Relaxed structures from a DFT study of Cu on Ga's site at the Ga core of the 30° Shockley partial in GaAs (F-43m)

They can include metastable forms and reference structures, such as a clean host or a free molecule. Learned potentials proposed many of the starting structures, and made any amorphous part.

The defect in the dipole's cell (As288CuGa287), relaxed in r2SCAN:
576
Lattice="21.4436 -19.6645 0.9696 20.3312 19.6645 -0.8532 0 0 16.0337" pbc="T T T"
As 12.493 9.433 -0.383
Ga 28.725 10.221 -0.281
Ga 14.821 10.259 -0.27
As 14.844 12.741 -0.262
As 17.197 6.139 -0.194
As 24.152 6.121 -0.152
Ga 19.519 6.944 -0.156
Ga 26.458 6.936 -0.2
As 19.492 9.396 -0.17
As 26.428 9.387 -0.206
Ga 21.809 10.208 -0.159
Ga 17.261 3.686 -0.124
Ga 24.217 3.669 -0.097
As 21.811 12.663 -0.123
Ga 17.19 13.502 -0.147
Ga 24.12 13.479 -0.147
As 24.143 15.933 -0.07
Ga 22.025 0.398 0.042
As 17.278 15.955 -0.032
Ga 19.602 16.786 -0.012
As 12.971 -0.455 0.141
Ga 15.216 0.417 0.05
Ga 26.868 -2.857 0.223
Ga 12.989 -2.917 0.289
As 31.657 -3.563 0.357
Ga 10.732 -6.307 0.475
Ga 31.635 -6.042 0.466
As 10.76 -3.897 0.48
As 8.395 -7.009 0.6
Ga 6.105 -2.899 0.725
Ga 34.019 -2.775 0.812
As 6.145 -0.424 0.863
Ga 3.907 0.447 0.972
As 41.231 -0.416 1.107
Ga 38.941 0.424 1.172
As 4.223 2.889 1.209
As 34.172 -0.347 1.3
Ga 6.584 3.693 1.269
As 6.64 6.151 1.367
Ga 34.488 3.751 1.533
Ga 8.984 6.941 1.55
As 34.528 6.192 1.553
Ga 11.33 10.27 1.601
As 11.428 2.815 1.679
As 32.189 3.001 1.695
As 13.688 6.143 1.708
Ga 29.907 6.998 1.687
As 29.892 9.436 1.703
As 9.586 -0.62 1.768
Ga 13.743 3.684 1.79
As 27.621 6.135 1.798
Ga 16.014 6.964 1.786
As 15.995 9.428 1.754
As 22.965 9.389 1.841
Ga 18.326 10.22 1.827
Ga 25.274 10.202 1.808
As 25.268 12.653 1.838
As 18.433 2.858 1.904
As 25.38 2.855 1.912
Ga 20.746 3.671 1.917
Ga 27.676 3.679 1.86
As 20.682 6.124 1.857
Ga 22.994 6.936 1.853
As 18.341 12.677 1.863
Ga 20.663 13.491 1.889
As 23.217 -0.42 2.046
As 30.047 -0.402 1.96
Ga 25.517 0.402 2.01
As 20.72 15.946 1.985
Ga 23.034 16.777 1.965
As 16.278 -0.414 2.111
Ga 11.768 0.401 2.074
Ga 18.576 0.409 2.066
As 18.736 -16.78 2.227
Ga 21.048 -15.953 2.186
As 21.044 -3.685 2.186
Ga 16.409 -2.867 2.216
Ga 23.358 -2.871 2.185
As 21.111 -13.499 2.258
Ga 16.501 -12.669 2.324
Ga 23.431 -12.68 2.264
As 16.504 -10.219 2.343
As 23.454 -10.224 2.289
Ga 18.813 -9.405 2.295
Ga 25.779 -9.409 2.327
As 18.791 -6.952 2.275
As 25.772 -6.952 2.298
Ga 21.103 -6.137 2.254
As 14.118 -3.705 2.308
As 28.061 -3.673 2.27
Ga 30.387 -2.817 2.294
Ga 14.158 -6.159 2.356
Ga 28.1 -6.129 2.362
Ga 9.561 -3.01 2.412
Ga 32.175 0.657 2.384
As 30.452 -10.248 2.472
Ga 11.878 -9.444 2.476
As 11.864 -7.001 2.501
As 32.795 -6.918 2.511
Ga 7.238 -6.202 2.62
Ga 35.136 -6.129 2.725
As 7.255 -3.756 2.674
As 35.196 -3.672 2.822
Ga 7.497 0.417 2.75
Ga 37.552 -2.882 2.94
As 2.837 -0.422 2.981
Ga 0.553 0.424 3.045
As 37.795 -0.429 3.158
Ga 35.512 0.372 3.267
As 7.797 2.831 3.261
As 35.62 2.859 3.485
Ga 10.17 3.593 3.606
As 10.164 6.078 3.587
Ga 33.379 6.986 3.578
As 12.494 9.414 3.633
Ga 31.081 3.848 3.708
As 31.05 6.262 3.694
Ga 12.493 6.94 3.689
Ga 28.739 10.222 3.729
As 14.925 2.859 3.839
As 28.84 2.861 3.85
As 17.188 6.133 3.807
Ga 26.465 6.947 3.807
As 19.491 9.396 3.833
As 26.434 9.399 3.802
Ga 14.826 10.229 3.755
Ga 21.809 10.211 3.847
As 14.848 12.691 3.774
As 21.917 2.854 3.931
Ga 17.252 3.677 3.884
Ga 24.219 3.67 3.91
As 24.16 6.124 3.855
Ga 19.512 6.941 3.85
As 21.82 12.668 3.881
Ga 17.181 13.492 3.871
Ga 24.134 13.488 3.858
As 24.187 15.947 3.936
Ga 22.062 0.403 4.041
Ga 28.915 0.379 3.987
As 17.234 15.946 3.979
Ga 19.563 16.776 4
As 19.767 -0.416 4.061
As 26.628 -0.422 4.056
Ga 15.057 0.414 4.084
As 22.187 -16.78 4.185
Ga 17.58 -15.96 4.249
Ga 24.515 -15.949 4.191
As 17.577 -3.69 4.216
As 24.534 -3.69 4.212
Ga 19.878 -2.868 4.18
Ga 26.855 -2.867 4.241
As 12.733 -0.434 4.197
As 17.642 -13.503 4.311
As 24.587 -13.495 4.271
Ga 19.952 -12.682 4.272
Ga 26.918 -12.68 4.331
As 19.967 -10.226 4.296
As 26.953 -10.219 4.346
Ga 22.284 -9.409 4.289
As 15.329 -6.965 4.345
As 22.267 -6.954 4.268
Ga 17.632 -6.142 4.281
Ga 24.589 -6.143 4.287
Ga 12.942 -2.884 4.301
As 13.052 -10.243 4.449
Ga 15.351 -9.414 4.359
As 29.301 -6.928 4.395
As 31.66 -3.578 4.386
Ga 29.287 -9.4 4.45
Ga 10.675 -6.146 4.494
Ga 31.633 -6.061 4.483
As 10.641 -3.665 4.504
As 8.387 -6.994 4.61
Ga 6.174 -2.901 4.727
Ga 34.037 -2.844 4.849
As 6.417 -0.436 4.822
Ga 4.09 0.418 4.945
Ga 32.254 0.646 4.873
As 41.155 -0.424 5.136
Ga 38.867 0.413 5.217
As 4.249 2.875 5.209
As 34.378 -0.434 5.294
Ga 6.597 3.68 5.263
As 6.647 6.141 5.364
Ga 34.51 3.746 5.51
As 34.537 6.187 5.561
Ga 8.987 6.935 5.552
Ga 11.329 10.261 5.611
As 11.385 2.788 5.711
As 32.226 2.971 5.654
As 13.676 6.118 5.724
Ga 29.905 7 5.726
As 29.892 9.437 5.725
Ga 13.722 3.655 5.809
Ga 27.67 3.681 5.836
As 27.618 6.137 5.806
Ga 16.01 6.936 5.798
As 16.001 9.392 5.766
As 22.961 9.387 5.848
Ga 18.327 10.208 5.834
Ga 25.27 10.197 5.816
As 18.435 2.862 5.908
As 25.375 2.855 5.921
Ga 20.747 3.673 5.923
As 20.68 6.125 5.862
Ga 22.993 6.935 5.857
As 25.26 12.647 5.851
As 18.349 12.663 5.866
Ga 20.667 13.487 5.892
As 30.241 -0.353 5.957
Ga 18.592 0.411 6.036
Ga 25.49 0.401 6.049
As 20.718 15.943 5.98
Ga 23.034 16.782 5.956
As 16.301 -0.419 6.057
As 23.196 -0.422 6.073
As 18.715 -16.789 6.239
Ga 21.031 -15.956 6.2
As 21.037 -3.687 6.199
Ga 16.411 -2.872 6.209
Ga 23.348 -2.873 6.194
As 21.102 -13.501 6.269
Ga 16.505 -12.67 6.332
Ga 23.422 -12.676 6.274
As 23.451 -10.22 6.297
Ga 18.813 -9.406 6.306
Ga 25.777 -9.405 6.338
As 18.788 -6.953 6.289
As 25.776 -6.947 6.306
Ga 21.099 -6.139 6.266
As 14.12 -3.71 6.287
As 28.075 -3.658 6.278
Ga 30.405 -2.789 6.315
Ga 11.625 0.387 6.271
As 16.505 -10.22 6.356
As 11.868 -7.009 6.444
Ga 14.163 -6.164 6.351
Ga 28.106 -6.12 6.373
As 30.451 -10.255 6.48
Ga 11.88 -9.452 6.455
As 32.788 -6.93 6.528
Ga 7.231 -6.215 6.639
Ga 9.527 -3.009 6.629
Ga 35.132 -6.151 6.749
As 7.23 -3.775 6.72
As 35.167 -3.698 6.883
As 2.869 -0.415 6.922
Ga 37.518 -2.891 6.968
Ga 0.575 0.419 7.004
Ga 7.352 0.436 6.95
As 37.708 -0.43 7.214
As 9.518 -0.615 7.257
As 7.759 2.856 7.289
Ga 35.412 0.421 7.364
As 35.595 2.883 7.506
Ga 10.148 3.609 7.628
As 10.155 6.087 7.599
Ga 33.376 6.976 7.589
As 12.494 9.41 7.642
Ga 31.086 3.714 7.696
As 31.073 6.169 7.694
Ga 12.488 6.94 7.698
Ga 28.725 10.219 7.74
As 14.947 2.856 7.847
As 28.811 2.881 7.849
As 17.194 6.138 7.823
Ga 26.457 6.936 7.816
As 19.49 9.396 7.845
As 26.427 9.387 7.811
Ga 14.834 10.205 7.759
As 14.869 12.655 7.768
Ga 29.015 0.439 7.936
As 21.91 2.852 7.941
Ga 17.26 3.686 7.892
Ga 24.216 3.669 7.919
As 24.15 6.122 7.864
Ga 19.516 6.944 7.859
Ga 21.807 10.208 7.856
As 21.809 12.662 7.892
Ga 17.192 13.483 7.872
Ga 24.118 13.478 7.868
As 24.142 15.932 7.944
As 26.708 -0.41 8.036
As 17.245 15.935 7.98
Ga 19.577 16.773 8.005
As 19.72 -0.415 8.076
Ga 15.214 0.417 8.067
Ga 22.023 0.399 8.056
As 22.189 -16.786 8.185
Ga 24.519 -15.955 8.189
As 17.56 -3.687 8.227
As 24.532 -3.685 8.214
Ga 19.864 -2.867 8.19
Ga 26.85 -2.86 8.238
As 12.97 -0.455 8.158
Ga 17.574 -15.971 8.267
As 17.638 -13.511 8.323
As 24.586 -13.5 8.271
Ga 19.947 -12.687 8.283
Ga 26.921 -12.693 8.332
As 19.968 -10.23 8.305
Ga 22.283 -9.41 8.299
As 22.269 -6.955 8.275
Ga 17.619 -6.141 8.291
Ga 24.59 -6.14 8.293
Ga 12.99 -2.917 8.306
As 26.95 -10.23 8.352
Ga 15.338 -9.417 8.369
As 15.313 -6.964 8.357
As 29.292 -6.935 8.405
As 31.627 -3.587 8.413
As 13.032 -10.235 8.46
Ga 29.283 -9.407 8.457
Ga 10.732 -6.308 8.493
Ga 31.623 -6.067 8.499
As 10.761 -3.898 8.497
As 8.395 -7.011 8.619
Ga 6.104 -2.9 8.74
Ga 33.994 -2.87 8.926
As 6.142 -0.425 8.88
Ga 3.904 0.444 8.988
As 41.215 -0.427 9.13
Ga 38.916 0.395 9.2
As 4.221 2.886 9.226
As 34.189 -0.422 9.337
Ga 6.582 3.691 9.285
As 6.637 6.148 9.384
Ga 34.49 3.706 9.559
As 34.532 6.158 9.576
Ga 8.982 6.936 9.567
Ga 11.327 10.266 9.617
As 11.428 2.813 9.697
As 32.189 2.959 9.712
As 13.689 6.138 9.73
Ga 29.911 6.983 9.703
As 29.894 9.426 9.721
As 9.585 -0.621 9.784
Ga 13.743 3.681 9.81
As 27.62 6.134 9.813
Ga 16.018 6.952 9.814
As 16.002 9.408 9.787
Ga 18.328 10.216 9.847
Ga 25.272 10.201 9.824
As 18.431 2.86 9.922
As 25.378 2.853 9.927
Ga 20.744 3.672 9.933
Ga 27.674 3.679 9.871
As 20.679 6.124 9.873
Ga 22.992 6.937 9.869
As 22.962 9.389 9.858
As 18.344 12.671 9.884
As 25.266 12.653 9.854
Ga 20.663 13.486 9.907
As 30.052 -0.422 9.998
Ga 25.513 0.4 10.02
As 20.718 15.942 9.995
Ga 23.031 16.775 9.977
As 16.276 -0.414 10.128
As 23.213 -0.422 10.059
Ga 11.767 0.399 10.092
Ga 18.574 0.41 10.082
As 18.722 -16.804 10.247
Ga 21.035 -15.964 10.206
As 21.039 -3.687 10.203
Ga 16.41 -2.868 10.233
Ga 23.352 -2.873 10.201
As 21.103 -13.509 10.276
Ga 16.497 -12.682 10.342
Ga 23.424 -12.687 10.282
As 23.447 -10.23 10.306
Ga 18.809 -9.411 10.312
Ga 25.772 -9.414 10.344
As 18.788 -6.958 10.292
As 25.762 -6.958 10.314
Ga 21.099 -6.141 10.271
As 14.117 -3.706 10.326
As 28.027 -3.679 10.277
As 16.501 -10.23 10.36
Ga 14.157 -6.161 10.373
Ga 28.087 -6.133 10.381
Ga 9.559 -3.01 10.428
Ga 30.354 -2.853 10.362
Ga 32.204 0.612 10.426
As 30.449 -10.254 10.49
Ga 11.878 -9.448 10.492
As 11.864 -7.003 10.518
As 32.798 -6.929 10.532
Ga 7.236 -6.202 10.636
Ga 35.154 -6.154 10.713
As 7.254 -3.756 10.69
Ga 7.497 0.417 10.766
As 35.147 -3.737 10.945
Ga 37.501 -2.943 10.972
As 2.836 -0.424 10.997
Ga 0.551 0.418 11.06
As 37.79 -0.479 11.197
Ga 35.496 0.264 11.333
As 7.798 2.832 11.277
As 35.604 2.791 11.525
Ga 10.172 3.594 11.623
As 10.166 6.081 11.604
Ga 33.38 6.977 11.59
Ga 31.081 3.818 11.724
As 31.054 6.239 11.711
Ga 12.494 6.944 11.707
As 12.496 9.42 11.65
Ga 28.738 10.221 11.742
As 17.19 6.131 11.835
Ga 26.464 6.947 11.822
As 26.433 9.398 11.818
Ga 14.828 10.232 11.779
As 14.853 12.696 11.787
As 14.926 2.858 11.858
As 21.916 2.853 11.947
As 28.829 2.861 11.865
Ga 17.253 3.676 11.906
Ga 24.218 3.67 11.925
As 24.159 6.124 11.871
Ga 19.513 6.941 11.87
As 19.492 9.396 11.854
Ga 21.81 10.211 11.866
As 21.821 12.668 11.9
Ga 17.186 13.492 11.893
Ga 24.134 13.488 11.876
As 24.186 15.947 11.95
Ga 28.891 0.384 11.993
As 17.251 15.945 11.998
Ga 19.572 16.772 12.012
As 19.764 -0.418 12.077
As 26.612 -0.427 12.068
Ga 15.057 0.413 12.102
Ga 22.06 0.402 12.056
As 22.187 -16.784 12.2
Ga 24.515 -15.95 12.206
As 17.576 -3.692 12.234
As 24.523 -3.695 12.229
Ga 19.878 -2.87 12.199
As 12.733 -0.434 12.215
Ga 17.563 -15.992 12.272
As 17.631 -13.525 12.329
As 24.586 -13.495 12.288
Ga 19.943 -12.695 12.289
Ga 26.919 -12.678 12.347
As 19.961 -10.236 12.313
Ga 22.279 -9.416 12.306
As 22.262 -6.96 12.285
Ga 17.631 -6.145 12.297
Ga 24.583 -6.147 12.304
As 31.717 -3.518 12.345
Ga 12.942 -2.884 12.318
Ga 26.843 -2.873 12.257
As 26.954 -10.217 12.362
Ga 15.349 -9.419 12.375
As 15.328 -6.969 12.361
As 29.305 -6.918 12.404
As 13.05 -10.25 12.463
Ga 29.289 -9.391 12.463
Ga 10.673 -6.145 12.509
Ga 31.627 -5.992 12.469
As 10.64 -3.664 12.52
As 8.386 -6.995 12.625
Ga 6.173 -2.9 12.742
As 6.42 -0.435 12.837
Cu 34.038 -2.85 12.854
Ga 4.094 0.42 12.959
Ga 32.229 0.619 12.967
As 41.163 -0.427 13.156
Ga 38.875 0.407 13.236
As 4.253 2.878 13.223
Ga 6.601 3.685 13.278
As 34.304 -0.534 13.395
As 6.653 6.148 13.38
Ga 34.5 3.743 13.523
As 34.534 6.186 13.576
Ga 8.993 6.949 13.567
Ga 11.336 10.298 13.617
As 11.386 2.791 13.728
As 32.22 2.962 13.694
As 13.678 6.123 13.742
Ga 29.904 6.998 13.736
As 29.891 9.436 13.737
Ga 13.724 3.658 13.827
As 27.616 6.138 13.821
Ga 16.009 6.945 13.822
As 16 9.407 13.792
Ga 25.271 10.197 13.834
As 18.438 2.859 13.928
As 25.372 2.854 13.937
Ga 20.749 3.671 13.94
Ga 27.666 3.683 13.855
As 20.683 6.124 13.881
Ga 22.995 6.935 13.874
As 22.962 9.387 13.866
Ga 18.33 10.212 13.855
As 25.26 12.647 13.869
As 18.351 12.667 13.89
Ga 20.669 13.489 13.913
As 30.191 -0.36 13.965
As 20.727 15.945 13.995
Ga 23.04 16.783 13.972
As 16.302 -0.42 14.075
As 23.189 -0.424 14.089
Ga 18.593 0.409 14.054
Ga 25.479 0.4 14.063
Ga 21.036 -15.955 14.214
As 21.038 -3.688 14.219
Ga 16.411 -2.873 14.226
Ga 23.35 -2.874 14.216
As 18.723 -16.792 14.255
As 21.104 -13.5 14.285
Ga 16.503 -12.673 14.347
Ga 23.424 -12.674 14.291
As 23.452 -10.219 14.314
Ga 18.812 -9.408 14.323
As 18.787 -6.955 14.306
As 25.778 -6.944 14.322
Ga 21.099 -6.141 14.284
As 14.12 -3.71 14.303
As 28.079 -3.654 14.288
Ga 30.425 -2.801 14.262
Ga 11.626 0.388 14.289
As 16.504 -10.222 14.372
Ga 25.78 -9.402 14.354
Ga 14.162 -6.164 14.366
Ga 28.11 -6.114 14.381
As 30.459 -10.237 14.493
Ga 11.878 -9.45 14.466
As 11.867 -7.007 14.459
As 32.791 -6.881 14.517
Ga 9.526 -3.008 14.645
Ga 7.231 -6.214 14.655
Ga 35.121 -6.047 14.706
As 7.228 -3.773 14.736
As 35.219 -3.541 14.811
As 2.878 -0.414 14.937
Ga 37.567 -2.856 14.991
Ga 0.589 0.424 15.016
Ga 7.354 0.439 14.967
As 37.709 -0.396 15.238
As 9.518 -0.614 15.275
Ga 35.399 0.47 15.343
As 7.761 2.86 15.306
As 35.602 2.92 15.524
Ga 10.151 3.615 15.644
As 10.158 6.097 15.614
Ga 33.372 6.99 15.599
Ga 31.077 3.737 15.716
As 31.068 6.186 15.71
Ga 12.491 6.954 15.711
Ga 28.989 0.444 15.943
As 14.948 2.857 15.864
As 28.808 2.888 15.867
As 21.912 2.851 15.959
As 19.723 -0.416 16.095
As 26.693 -0.409 16.051
As 22.198 -16.78 16.199
Ga 24.526 -15.95 16.204
As 17.561 -3.686 16.244
As 24.544 -3.683 16.235
Ga 19.866 -2.867 16.208
Ga 17.586 -15.957 16.279
As 17.642 -13.5 16.339
As 24.592 -13.495 16.287
Ga 19.953 -12.68 16.3
Ga 26.926 -12.687 16.348
As 19.971 -10.225 16.322
Ga 22.288 -9.407 16.316
As 22.274 -6.952 16.293
Ga 17.62 -6.14 16.308
Ga 24.596 -6.137 16.311
As 26.957 -10.223 16.368
Ga 15.339 -9.414 16.384
As 15.313 -6.961 16.373
As 29.304 -6.922 16.417
As 13.03 -10.224 16.473
Ga 29.29 -9.395 16.471
